Relaxed structures from a DFT study of an O vacancy in a stack of monoclinic HfO2(010) between TiN(001) electrodes with 7.5 more O per nm²

They can include metastable forms and reference structures, such as a clean host or a free molecule. Learned potentials proposed many of the starting structures, and made any amorphous part.

A periodic cell (Hf56N60O127Ti60), relaxed in r2SCAN:
303
Lattice="10.59 0 0 3.6134 10.0883 0 0.1705 -0.6816 30.7804" pbc="T T T"
Ti 1.549 4.246 0.126
Ti 3.904 5.988 0.136
Ti 12.724 8.501 0.087
Ti 3.285 1.715 0.184
N 10.107 4.821 0.244
N 5.956 5.542 0.174
N 8.318 7.207 0.157
N 9.568 0.377 0.339
N 1.21 2.148 0.321
N 7.581 3.075 0.35
N 3.582 3.843 0.318
N 12.415 6.382 0.269
N 4.243 7.98 0.341
N 10.701 8.912 0.289
N 5.292 1.41 0.369
N 6.581 9.656 0.35
Ti 8.319 7.221 2.127
Ti 10.022 4.705 2.195
Ti 9.448 0.504 2.32
N 7.389 0.916 2.271
N 3.259 1.739 2.347
Ti 1.169 2.159 2.324
Ti 7.695 3.007 2.264
N 12.098 4.271 2.273
N 8.009 5.139 2.272
Ti 5.983 5.555 2.306
N 3.897 5.952 2.295
Ti 12.398 6.381 2.33
N 12.738 8.473 2.329
Ti 10.656 8.912 2.29
N 8.634 9.298 2.349
Ti 6.592 9.67 2.344
N 0.92 0.048 2.369
Ti 5.339 1.33 2.359
N 9.734 2.606 2.401
N 5.633 3.45 2.365
Ti 3.607 3.851 2.365
N 10.349 6.805 2.378
N 6.291 7.61 2.395
Ti 4.237 8.05 2.379
Ti 12.075 4.292 4.42
Ti 0.902 0.062 4.49
N 9.436 0.491 4.466
Ti 7.379 0.915 4.476
N 5.327 1.328 4.488
Ti 3.276 1.747 4.457
N 1.204 2.174 4.464
Ti 9.728 2.623 4.468
N 7.693 3.026 4.488
Ti 5.66 3.438 4.487
N 3.576 3.853 4.471
N 10.051 4.702 4.452
Ti 8.029 5.11 4.479
N 5.968 5.527 4.466
Ti 3.892 5.956 4.459
N 12.408 6.381 4.479
Ti 10.35 6.794 4.461
N 8.328 7.204 4.484
Ti 6.305 7.617 4.511
N 4.214 8.052 4.481
Ti 12.716 8.464 4.453
N 10.682 8.884 4.468
Ti 8.65 9.284 4.486
N 6.584 9.729 4.488
N 0.913 0.074 6.597
Ti 9.421 0.484 6.609
Ti 5.314 1.327 6.638
N 3.251 1.772 6.582
Ti 1.195 2.225 6.615
N 9.743 2.608 6.583
N 5.637 3.44 6.613
Ti 3.543 3.868 6.578
N 12.088 4.295 6.557
N 8.028 5.107 6.563
Ti 5.976 5.528 6.623
N 3.889 5.957 6.633
N 10.363 6.766 6.646
Ti 4.178 8.05 6.577
N 12.743 8.464 6.557
N 8.643 9.294 6.555
Ti 6.619 9.73 6.623
N 7.376 0.908 6.689
Ti 7.723 3.006 6.682
Ti 12.4 6.37 6.665
N 6.285 7.628 6.67
Ti 10.685 8.894 6.703
Ti 10.062 4.682 6.836
Ti 8.359 7.187 6.802
N 9.464 0.392 8.589
N 5.194 1.442 8.604
N 1.209 2.205 8.594
N 3.535 3.927 8.601
N 4.204 8.053 8.645
N 10.792 8.818 8.614
N 6.572 9.744 8.624
N 7.676 3.021 8.687
N 5.947 5.532 8.675
N 12.43 6.433 8.694
N 8.29 7.081 8.726
Ti 0.89 0.098 8.774
N 10.087 4.673 8.782
Ti 5.625 3.421 8.898
Ti 3.904 5.937 8.884
Ti 6.219 7.668 8.9
Ti 7.465 0.849 9.024
Ti 3.165 1.926 9.163
Ti 10.366 6.89 9.291
Ti 12.793 8.408 9.256
Ti 9.674 2.617 9.493
Ti 12.138 4.131 9.463
Ti 7.982 5.096 9.569
Ti 8.338 9.817 9.664
O 1.049 0.393 10.527
O 6.421 0.357 10.494
O 8.634 1.298 10.61
O 2.724 3.042 10.677
O 5.553 3.303 10.681
O 3.745 0.827 10.778
O 10.886 3.093 10.816
O 3.919 5.881 10.83
O 11.311 7.825 10.812
O 6.049 7.937 10.818
O 9.319 6.188 10.868
O 8.607 3.741 10.982
O 11.963 5.304 10.997
O 13.637 8.418 11.014
O 6.896 5.529 11.069
O 8.54 8.607 11.116
Hf 4.806 9.118 11.92
Hf 10.265 4.722 11.966
Hf 5.162 4.776 11.981
Hf 10.256 9.161 12.041
Hf 12.861 6.805 12.108
Hf 7.584 7.069 12.185
Hf 3 1.943 12.359
Hf 8.318 2.114 12.388
O 6.814 0.86 13.04
O 1.49 0.768 13.055
O 4.438 3.265 13.276
O 11.369 5.881 13.309
O 6.101 5.972 13.321
O 9.747 3.297 13.428
O 3.478 5.69 13.439
O 6.353 8.429 13.401
O 11.665 8.355 13.4
O 1.847 3.23 13.517
O 7.082 3.348 13.489
O 8.745 5.743 13.468
O 3.68 8.234 13.453
O 9.028 8.285 13.505
O 9.402 0.826 13.615
O 4.129 0.81 13.681
Hf 11.038 1.934 14.413
Hf 5.721 1.965 14.406
Hf 4.929 7.011 14.543
Hf 10.245 6.972 14.541
Hf 3.075 4.2 14.87
Hf 8.368 4.23 14.905
Hf 7.602 9.266 14.889
Hf 12.895 9.257 14.854
O 0.388 0.23 15.579
O 5.697 0.254 15.59
O 4.728 5.307 15.666
O 10.011 5.311 15.702
O 1.652 2.827 16.001
O 4.304 2.834 15.953
O 6.953 2.845 15.981
O 9.6 2.835 15.997
O 3.494 7.883 16.047
O 6.155 7.907 15.972
O 11.457 7.904 15.965
O 8.795 7.885 16.063
O 8.335 0.253 16.337
O 7.4 5.347 16.294
O 12.697 5.329 16.267
O 3.035 0.255 16.356
Hf 5.739 4.233 17.039
Hf 11.034 4.213 17.049
Hf 10.223 9.287 17.045
Hf 4.921 9.287 17.053
Hf 3.048 1.971 17.467
Hf 8.347 1.963 17.471
Hf 7.518 7.018 17.502
Hf 12.808 7.003 17.485
O 1.334 0.912 18.173
O 6.632 0.908 18.175
O 5.806 5.947 18.198
O 11.108 5.938 18.199
O 9.775 3.348 18.536
O 4.478 3.353 18.511
O 1.837 3.361 18.616
O 7.132 3.364 18.608
O 3.658 8.402 18.556
O 6.305 8.404 18.608
O 8.957 8.407 18.562
O 11.605 8.393 18.605
O 3.16 5.943 18.946
O 3.977 0.916 18.967
O 9.272 0.904 18.97
O 8.45 5.946 18.959
Hf 5.705 1.971 19.63
Hf 10.999 1.961 19.64
Hf 4.877 7.015 19.637
Hf 10.175 7.013 19.637
Hf 3.115 4.228 20.069
Hf 8.411 4.222 20.075
Hf 7.584 9.28 20.07
Hf 12.879 9.261 20.069
O 0.394 0.241 20.765
O 5.69 0.254 20.769
O 4.837 5.297 20.774
O 10.132 5.293 20.777
O 1.691 2.838 21.125
O 6.98 2.84 21.118
O 6.151 7.876 21.119
O 11.438 7.873 21.13
O 4.334 2.848 21.182
O 9.634 2.834 21.193
O 3.501 7.885 21.227
O 8.797 7.897 21.216
O 12.768 5.298 21.544
O 3.041 0.243 21.555
O 8.323 0.224 21.55
O 7.503 5.287 21.572
Hf 5.769 4.24 22.216
Hf 11.078 4.234 22.205
Hf 4.934 9.271 22.243
Hf 10.218 9.273 22.241
Hf 8.347 1.918 22.642
Hf 3.07 1.959 22.656
Hf 7.519 7.041 22.665
Hf 12.818 7.022 22.684
O 1.362 0.894 23.376
O 6.628 0.894 23.403
O 5.84 5.93 23.413
O 11.095 5.906 23.449
O 4.506 3.374 23.695
O 9.777 3.381 23.683
O 6.333 8.434 23.721
O 1.839 3.337 23.769
O 7.134 3.312 23.751
O 3.66 8.423 23.767
O 8.982 8.406 23.751
O 11.611 8.401 23.77
O 4.024 0.946 24.15
O 9.292 0.916 24.128
O 3.209 5.945 24.082
O 8.427 6.001 24.195
Hf 4.894 7.036 24.829
Hf 11.02 1.943 24.854
Hf 5.683 2.02 24.86
Hf 10.199 7.062 24.851
Hf 8.476 4.19 25.053
Hf 3.085 4.228 25.201
Hf 7.555 9.312 25.304
Hf 12.867 9.291 25.315
O 10.868 0.303 26.035
O 5.576 0.405 26.138
O 9.617 2.943 26.222
O 4.68 5.456 26.169
O 6.181 7.953 26.172
O 1.669 2.79 26.332
O 4.325 2.962 26.318
O 6.996 3.341 26.327
O 9.663 5.506 26.32
O 11.497 7.936 26.27
O 8.869 8.014 26.347
O 12.48 5.271 26.416
O 3.558 7.931 26.442
O 8.133 0.411 26.624
O 2.889 0.341 26.657
Hf 5.018 9.222 27.358
Hf 10.29 9.228 27.364
Hf 11.041 4.124 27.606
Hf 8.328 2.16 27.723
Hf 5.577 4.344 27.736
Hf 3.144 2.068 27.832
Hf 2.769 6.497 27.807
Hf 8.5 6.584 27.853
O 6.691 5.899 28.337
O 10.041 2.597 28.622
O 11.652 5.714 28.664
O 4.873 2.75 28.776
O 9.999 7.531 28.802
O 0.609 0.236 28.922
O 1.918 3.284 28.903
O 9.269 4.997 28.888
O 4.044 5.353 28.862
O 7.194 3.383 28.953
O 5.245 8.09 29.008
O 7.686 8.117 28.958
O 6.269 -0.139 29.14
O 12.969 7.964 29.061
O 3.244 0.693 29.209
O 8.493 0.793 29.195
Ti 10.252 1.324 30.051
Ti 10.589 6.081 30.249
Ti 6.462 7.061 30.198
Ti 8.892 8.626 30.331
Ti 8.211 4.324 30.503
Ti 5.765 2.814 30.551
Ti 4.825 9.22 30.551
Ti 7.465 0.314 30.708

A periodic cell (Hf56N60O127Ti60, net moment 0.3 μB), relaxed in HSE06:
303
Lattice="10.59 0 0 3.6134 10.0883 0 0.1705 -0.6816 30.7804" pbc="T T T"
Ti 12.7 8.485 0.12
Ti 3.292 1.667 0.216
Ti 1.603 4.24 0.172
N 5.979 5.542 0.205
Ti 3.919 6.028 0.164
N 8.375 7.21 0.191
N 1.228 2.147 0.35
N 10.132 4.83 0.283
N 12.439 6.373 0.29
N 10.722 8.87 0.322
N 9.589 0.367 0.366
N 5.294 1.401 0.399
N 7.585 3.076 0.385
N 3.561 3.855 0.363
N 4.227 7.972 0.374
N 6.563 9.691 0.387
Ti 8.338 7.23 2.125
Ti 10.013 4.725 2.175
Ti 9.478 0.495 2.307
N 7.401 0.906 2.269
N 12.104 4.261 2.288
N 8.019 5.149 2.286
Ti 5.995 5.587 2.304
N 3.92 5.943 2.302
Ti 10.653 8.933 2.314
N 0.913 0.063 2.396
Ti 5.343 1.3 2.366
N 3.268 1.751 2.369
Ti 1.163 2.188 2.352
N 9.758 2.586 2.419
Ti 7.679 2.986 2.351
N 5.635 3.455 2.377
Ti 3.663 3.827 2.395
Ti 12.422 6.346 2.382
N 10.355 6.794 2.411
N 6.304 7.601 2.407
Ti 4.243 8.043 2.417
N 12.748 8.483 2.36
N 8.649 9.295 2.364
Ti 6.605 9.685 2.403
Ti 12.068 4.325 4.412
Ti 0.926 0.005 4.5
N 9.44 0.482 4.472
Ti 7.38 0.949 4.48
N 5.338 1.323 4.499
Ti 3.307 1.688 4.465
N 1.222 2.163 4.467
Ti 9.706 2.652 4.468
N 7.709 3.031 4.488
Ti 5.7 3.399 4.489
N 3.578 3.857 4.465
N 10.061 4.694 4.458
Ti 8.039 5.083 4.483
N 5.982 5.519 4.47
Ti 3.908 6.007 4.475
N 12.413 6.383 4.493
Ti 10.364 6.767 4.463
N 8.337 7.206 4.49
Ti 6.333 7.661 4.511
N 4.226 8.054 4.478
Ti 12.721 8.421 4.459
N 10.698 8.869 4.47
Ti 8.637 9.292 4.497
N 6.593 9.721 4.499
N 12.095 4.285 6.549
N 8.035 5.112 6.542
Ti 4.181 8.042 6.537
N 12.765 8.467 6.545
N 0.912 0.081 6.597
Ti 9.449 0.488 6.612
N 3.259 1.779 6.573
Ti 1.199 2.254 6.594
N 9.764 2.591 6.559
Ti 7.713 2.984 6.618
N 5.639 3.449 6.603
Ti 3.573 3.85 6.557
Ti 5.984 5.532 6.63
N 3.907 5.949 6.639
Ti 12.408 6.332 6.601
N 10.369 6.753 6.637
N 8.664 9.285 6.561
Ti 6.639 9.743 6.585
N 7.392 0.888 6.696
Ti 5.318 1.313 6.658
N 6.3 7.612 6.662
Ti 10.694 8.906 6.684
Ti 10.063 4.674 6.835
Ti 8.384 7.176 6.824
N 9.477 0.403 8.569
N 5.176 1.467 8.583
N 1.238 2.217 8.569
N 3.526 3.921 8.57
N 5.965 5.518 8.639
N 4.223 8.056 8.633
N 10.848 8.785 8.579
N 6.588 9.742 8.61
Ti 0.91 0.06 8.744
N 7.677 3.012 8.664
N 12.426 6.393 8.691
N 8.301 7.028 8.701
N 10.098 4.647 8.76
Ti 3.888 5.968 8.834
Ti 5.671 3.417 8.87
Ti 6.186 7.675 8.893
Ti 7.512 0.819 8.985
Ti 3.132 1.986 9.128
Ti 12.849 8.391 9.201
Ti 10.441 6.915 9.255
Ti 12.134 4.186 9.434
Ti 9.671 2.632 9.498
Ti 8 5.143 9.554
Ti 8.292 9.869 9.687
O 6.436 0.319 10.421
O 1.052 0.384 10.487
O 8.632 1.316 10.581
O 2.702 3.058 10.641
O 5.56 3.329 10.639
O 3.739 0.872 10.758
O 10.877 3.105 10.784
O 3.904 5.884 10.797
O 9.322 6.192 10.825
O 11.304 7.817 10.808
O 6.042 7.943 10.799
O 8.612 3.75 10.96
O 11.954 5.298 10.98
O 6.907 5.544 11.032
O 13.637 8.417 10.982
O 8.525 8.624 11.083
Hf 10.249 4.736 11.944
Hf 5.153 4.796 11.935
Hf 4.792 9.13 11.896
Hf 10.252 9.164 12.009
Hf 12.855 6.815 12.077
Hf 7.576 7.084 12.164
Hf 2.978 1.974 12.346
Hf 8.313 2.126 12.366
O 1.47 0.791 13.023
O 6.791 0.878 12.985
O 4.435 3.283 13.243
O 11.355 5.904 13.276
O 6.085 5.993 13.275
O 9.743 3.305 13.411
O 3.47 5.706 13.426
O 3.667 8.246 13.435
O 6.343 8.44 13.383
O 11.647 8.375 13.392
O 1.845 3.237 13.521
O 7.089 3.343 13.488
O 8.739 5.753 13.452
O 9.014 8.289 13.475
O 9.383 0.844 13.616
O 4.106 0.836 13.672
Hf 11.027 1.94 14.408
Hf 5.713 1.972 14.386
Hf 4.921 7.02 14.522
Hf 10.237 6.982 14.522
Hf 12.887 9.265 14.843
Hf 3.077 4.217 14.861
Hf 8.369 4.236 14.894
Hf 7.594 9.281 14.871
O 0.382 0.236 15.566
O 5.696 0.258 15.562
O 4.73 5.316 15.647
O 10.012 5.319 15.685
O 4.3 2.849 15.941
O 1.647 2.84 15.997
O 9.594 2.848 15.992
O 6.947 2.855 15.974
O 3.489 7.894 16.037
O 6.149 7.918 15.956
O 8.786 7.902 16.049
O 11.451 7.912 15.955
O 3.028 0.259 16.349
O 8.327 0.256 16.335
O 12.694 5.333 16.265
O 7.396 5.351 16.287
Hf 5.737 4.24 17.032
Hf 11.03 4.222 17.046
Hf 4.917 9.293 17.047
Hf 10.217 9.295 17.036
Hf 3.039 1.976 17.46
Hf 8.337 1.966 17.466
Hf 7.511 7.022 17.492
Hf 12.8 7.009 17.479
O 1.33 0.915 18.169
O 6.625 0.913 18.167
O 11.106 5.943 18.196
O 5.804 5.952 18.191
O 9.769 3.345 18.534
O 4.471 3.35 18.505
O 1.83 3.358 18.617
O 7.125 3.36 18.607
O 3.651 8.399 18.552
O 6.298 8.402 18.601
O 8.95 8.403 18.555
O 11.596 8.392 18.602
O 3.155 5.947 18.944
O 3.972 0.92 18.965
O 9.267 0.909 18.97
O 8.447 5.949 18.954
Hf 5.694 1.97 19.63
Hf 10.989 1.96 19.642
Hf 4.868 7.013 19.637
Hf 10.164 7.012 19.638
Hf 3.107 4.233 20.07
Hf 8.405 4.226 20.076
Hf 7.575 9.285 20.069
Hf 12.872 9.265 20.07
O 0.381 0.241 20.767
O 5.678 0.253 20.768
O 4.824 5.296 20.775
O 10.118 5.293 20.781
O 1.68 2.845 21.131
O 6.97 2.845 21.122
O 6.141 7.883 21.118
O 11.427 7.88 21.13
O 9.623 2.842 21.201
O 4.323 2.854 21.185
O 3.49 7.892 21.232
O 8.785 7.904 21.219
O 12.753 5.298 21.548
O 3.026 0.243 21.558
O 8.311 0.223 21.556
O 7.484 5.287 21.571
Hf 5.76 4.239 22.222
Hf 11.068 4.235 22.216
Hf 10.208 9.273 22.247
Hf 4.926 9.271 22.251
Hf 8.335 1.915 22.651
Hf 3.057 1.957 22.663
Hf 7.505 7.036 22.67
Hf 12.803 7.019 22.691
O 1.351 0.893 23.384
O 6.618 0.894 23.405
O 5.83 5.928 23.418
O 11.087 5.906 23.457
O 4.497 3.363 23.704
O 9.772 3.368 23.701
O 6.32 8.426 23.722
O 1.831 3.329 23.784
O 7.127 3.307 23.764
O 3.644 8.413 23.778
O 8.967 8.396 23.758
O 11.596 8.394 23.774
O 3.194 5.939 24.096
O 4.011 0.944 24.165
O 9.277 0.917 24.152
O 8.42 5.987 24.198
Hf 4.874 7.026 24.838
Hf 11.014 1.934 24.874
Hf 5.671 2.013 24.871
Hf 10.177 7.06 24.86
Hf 8.475 4.18 25.071
Hf 3.079 4.224 25.221
Hf 7.541 9.31 25.318
Hf 12.851 9.288 25.33
O 10.859 0.288 26.048
O 5.568 0.391 26.141
O 4.672 5.445 26.178
O 6.152 7.965 26.164
O 9.621 2.942 26.252
O 4.326 2.957 26.336
O 7.001 3.323 26.344
O 9.652 5.498 26.335
O 11.466 7.949 26.267
O 1.671 2.784 26.352
O 8.848 8.001 26.367
O 12.489 5.257 26.46
O 3.536 7.917 26.468
O 2.886 0.326 26.699
O 8.129 0.399 26.673
Hf 5.008 9.202 27.374
Hf 10.272 9.222 27.386
Hf 11.054 4.11 27.643
Hf 5.587 4.343 27.75
Hf 8.34 2.153 27.757
Hf 3.156 2.067 27.86
Hf 2.77 6.482 27.855
Hf 8.524 6.561 27.887
O 6.71 5.89 28.309
O 10.059 2.583 28.658
O 11.647 5.703 28.702
O 4.874 2.771 28.808
O 10.017 7.536 28.827
O 1.928 3.278 28.932
O 9.278 4.987 28.942
O 4.064 5.363 28.898
O 0.638 0.224 28.957
O 7.207 3.377 28.976
O 5.27 8.099 29.036
O 7.724 8.1 29.007
O 12.984 7.948 29.111
O 6.312 -0.145 29.178
O 3.291 0.712 29.247
O 8.524 0.812 29.25
Ti 10.297 1.296 30.05
Ti 6.497 7.061 30.231
Ti 10.591 6.039 30.291
Ti 8.961 8.598 30.326
Ti 8.159 4.287 30.546
Ti 5.762 2.798 30.58
Ti 4.852 9.163 30.586
Ti 7.476 0.396 30.759

A periodic cell (Hf56N60O127Ti60, net moment 1 μB), relaxed in HSE06:
303
Lattice="10.59 0 0 3.6134 10.0883 0 0.1705 -0.6816 30.7804" pbc="T T T"
Ti 1.61 4.25 0.106
Ti 3.918 5.966 0.108
Ti 12.706 8.471 0.111
Ti 3.293 1.725 0.203
N 5.973 5.547 0.196
N 8.304 7.229 0.172
N 1.218 2.152 0.342
N 3.576 3.848 0.329
N 10.105 4.865 0.261
N 12.423 6.383 0.288
N 10.703 8.858 0.298
N 9.622 0.343 0.364
N 5.291 1.416 0.382
N 7.532 3.103 0.378
N 4.271 7.968 0.365
N 6.568 9.665 0.368
Ti 9.999 4.725 2.141
Ti 8.325 7.235 2.118
N 7.392 0.914 2.238
Ti 9.459 0.5 2.28
Ti 1.172 2.185 2.339
Ti 7.671 2.983 2.299
N 12.094 4.275 2.274
N 8.017 5.152 2.296
Ti 5.98 5.587 2.348
N 3.903 5.942 2.3
N 12.745 8.467 2.339
Ti 10.668 8.93 2.307
N 0.927 0.044 2.393
Ti 5.334 1.307 2.357
N 3.261 1.746 2.359
N 9.741 2.604 2.406
N 5.626 3.451 2.389
Ti 3.647 3.862 2.404
Ti 12.419 6.348 2.354
N 10.348 6.789 2.414
N 6.3 7.608 2.4
Ti 4.226 8.03 2.404
N 8.63 9.3 2.381
Ti 6.597 9.649 2.358
Ti 12.059 4.276 4.417
N 10.057 4.693 4.447
Ti 12.71 8.463 4.449
Ti 0.891 0.076 4.482
N 9.438 0.483 4.458
Ti 7.38 0.913 4.464
N 5.332 1.328 4.486
Ti 3.29 1.72 4.456
N 1.206 2.165 4.459
Ti 9.72 2.631 4.452
N 7.698 3.034 4.483
Ti 5.671 3.429 4.484
N 3.572 3.848 4.465
Ti 8.032 5.102 4.478
N 5.975 5.519 4.467
Ti 3.903 5.956 4.465
N 12.407 6.383 4.475
Ti 10.343 6.791 4.455
N 8.328 7.205 4.483
Ti 6.329 7.636 4.514
N 4.224 8.053 4.478
N 10.684 8.868 4.463
Ti 8.669 9.271 4.49
N 6.588 9.732 4.486
N 12.086 4.289 6.544
N 8.036 5.112 6.529
Ti 4.142 8.043 6.529
N 12.755 8.459 6.544
N 8.641 9.293 6.54
N 0.918 0.063 6.579
Ti 9.426 0.503 6.608
N 3.254 1.77 6.556
Ti 1.204 2.241 6.585
N 9.751 2.597 6.55
N 5.636 3.441 6.595
Ti 3.563 3.872 6.55
Ti 5.971 5.544 6.589
N 3.889 5.96 6.632
Ti 12.4 6.327 6.614
N 10.364 6.748 6.627
Ti 6.635 9.711 6.604
N 7.38 0.901 6.699
Ti 5.312 1.327 6.657
Ti 7.714 2.977 6.654
N 6.297 7.62 6.665
Ti 10.714 8.91 6.656
Ti 10.059 4.664 6.829
Ti 8.386 7.167 6.83
N 9.473 0.393 8.561
N 5.166 1.464 8.578
N 1.235 2.209 8.563
N 3.524 3.92 8.568
N 5.956 5.52 8.65
N 4.211 8.054 8.624
N 10.835 8.793 8.575
N 6.579 9.751 8.597
Ti 0.898 0.068 8.744
N 7.669 3.036 8.655
N 12.413 6.397 8.684
N 8.297 7.026 8.695
N 10.1 4.638 8.757
Ti 5.646 3.442 8.867
Ti 3.893 5.963 8.851
Ti 6.174 7.648 8.879
Ti 7.497 0.798 8.982
Ti 3.13 1.984 9.125
Ti 12.842 8.385 9.207
Ti 10.432 6.917 9.256
Ti 12.128 4.187 9.44
Ti 9.663 2.641 9.5
Ti 7.987 5.134 9.555
Ti 8.283 9.863 9.686
O 6.422 0.32 10.422
O 1.044 0.374 10.481
O 8.616 1.316 10.569
O 2.694 3.049 10.638
O 5.546 3.33 10.633
O 3.729 0.864 10.753
O 10.871 3.102 10.782
O 3.903 5.88 10.796
O 9.321 6.19 10.821
O 11.305 7.819 10.799
O 6.041 7.938 10.79
O 8.609 3.746 10.956
O 11.952 5.297 10.979
O 6.904 5.536 11.037
O 13.636 8.413 10.98
O 8.523 8.619 11.078
Hf 10.246 4.737 11.948
Hf 5.151 4.792 11.944
Hf 4.797 9.121 11.897
Hf 10.249 9.159 12.011
Hf 12.855 6.817 12.09
Hf 7.575 7.08 12.166
Hf 2.983 1.97 12.35
Hf 8.315 2.116 12.366
O 1.472 0.785 13.016
O 6.794 0.87 12.983
O 4.44 3.276 13.243
O 11.355 5.9 13.276
O 6.088 5.989 13.278
O 9.746 3.298 13.406
O 3.473 5.694 13.42
O 8.742 5.744 13.446
O 3.669 8.232 13.428
O 6.346 8.437 13.378
O 11.652 8.369 13.384
O 1.849 3.23 13.52
O 7.093 3.333 13.485
O 9.016 8.28 13.47
O 9.388 0.837 13.611
O 4.111 0.829 13.669
Hf 11.03 1.935 14.41
Hf 5.716 1.966 14.391
Hf 4.923 7.014 14.529
Hf 10.237 6.977 14.529
Hf 12.891 9.261 14.847
Hf 3.08 4.209 14.868
Hf 8.373 4.228 14.897
Hf 7.598 9.276 14.875
O 0.388 0.227 15.56
O 5.701 0.249 15.559
O 4.734 5.308 15.647
O 10.015 5.311 15.683
O 4.306 2.841 15.938
O 1.653 2.835 15.995
O 9.601 2.84 15.987
O 6.953 2.85 15.971
O 3.493 7.888 16.033
O 6.154 7.913 15.952
O 8.792 7.895 16.043
O 11.456 7.908 15.95
O 3.034 0.254 16.348
O 8.334 0.251 16.332
O 7.401 5.346 16.282
O 12.699 5.33 16.262
Hf 5.744 4.233 17.037
Hf 11.038 4.217 17.049
Hf 10.224 9.288 17.041
Hf 4.924 9.287 17.052
Hf 3.048 1.969 17.467
Hf 8.345 1.96 17.471
Hf 7.52 7.014 17.495
Hf 12.809 7.004 17.487
O 1.337 0.911 18.166
O 6.632 0.909 18.163
O 5.814 5.945 18.191
O 11.116 5.938 18.195
O 4.48 3.341 18.5
O 9.778 3.338 18.529
O 3.66 8.391 18.549
O 1.838 3.351 18.616
O 7.133 3.354 18.606
O 6.307 8.396 18.597
O 8.958 8.395 18.55
O 11.605 8.389 18.6
O 3.165 5.939 18.941
O 8.461 5.94 18.946
O 3.98 0.911 18.964
O 9.274 0.904 18.969
Hf 5.702 1.963 19.636
Hf 10.997 1.956 19.647
Hf 4.877 7.007 19.641
Hf 10.174 7.006 19.643
Hf 3.113 4.227 20.077
Hf 8.414 4.22 20.078
Hf 7.585 9.276 20.073
Hf 12.878 9.267 20.081
O 0.395 0.232 20.762
O 5.69 0.244 20.764
O 4.83 5.289 20.775
O 10.126 5.287 20.784
O 1.684 2.836 21.133
O 6.979 2.839 21.126
O 6.153 7.878 21.115
O 11.444 7.879 21.126
O 4.33 2.843 21.178
O 9.629 2.836 21.201
O 3.504 7.888 21.228
O 8.801 7.895 21.209
O 12.765 5.285 21.548
O 3.036 0.233 21.56
O 8.332 0.231 21.567
O 7.487 5.284 21.553
Hf 5.771 4.228 22.224
Hf 11.063 4.219 22.231
Hf 10.229 9.273 22.249
Hf 4.936 9.263 22.253
Hf 3.062 1.946 22.664
Hf 8.349 1.937 22.68
Hf 7.532 7.02 22.669
Hf 12.824 7.005 22.688
O 1.342 0.891 23.378
O 6.63 0.895 23.399
O 5.855 5.917 23.415
O 11.132 5.897 23.442
O 4.501 3.345 23.692
O 9.773 3.37 23.719
O 6.332 8.407 23.728
O 8.98 8.392 23.744
O 1.837 3.319 23.787
O 7.126 3.322 23.779
O 3.667 8.399 23.781
O 11.616 8.385 23.769
O 3.225 5.933 24.097
O 4.002 0.921 24.159
O 9.269 0.901 24.17
O 8.473 5.962 24.153
Hf 4.911 7.013 24.836
Hf 10.201 7.023 24.841
Hf 10.992 1.941 24.861
Hf 5.68 1.983 24.87
Hf 3.095 4.212 25.199
Hf 8.383 4.22 25.182
Hf 7.561 9.293 25.306
Hf 12.871 9.262 25.332
O 10.873 0.277 26.046
O 5.592 0.334 26.118
O 4.721 5.425 26.164
O 6.179 7.948 26.188
O 4.304 2.938 26.311
O 9.573 2.937 26.265
O 6.935 3.075 26.334
O 9.801 5.484 26.3
O 11.496 7.903 26.259
O 8.853 7.954 26.334
O 1.637 2.774 26.358
O 12.547 5.225 26.483
O 3.567 7.898 26.476
O 2.906 0.324 26.698
O 8.163 0.318 26.721
Hf 10.276 9.145 27.37
Hf 5.028 9.206 27.363
Hf 11.026 4.121 27.593
Hf 8.33 2.097 27.746
Hf 5.675 4.342 27.681
Hf 3.158 2.081 27.837
Hf 8.413 6.498 27.796
Hf 2.782 6.476 27.85
O 6.63 5.92 28.529
O 10.057 2.58 28.65
O 11.643 5.692 28.696
O 4.896 2.801 28.771
O 9.965 7.484 28.776
O 1.928 3.282 28.939
O 7.236 3.389 28.945
O 9.248 5.002 28.91
O 4.066 5.356 28.9
O 0.646 0.221 28.95
O 7.694 8.084 28.954
O 12.965 7.939 29.107
O 5.267 8.107 29.054
O 6.31 -0.179 29.16
O 3.305 0.734 29.241
O 8.516 0.82 29.302
Ti 10.305 1.298 30.027
Ti 10.569 6.066 30.221
Ti 6.456 6.994 30.223
Ti 8.904 8.577 30.254
Ti 8.144 4.301 30.504
Ti 5.727 2.846 30.555
Ti 4.851 9.169 30.589
Ti 7.425 0.367 30.761
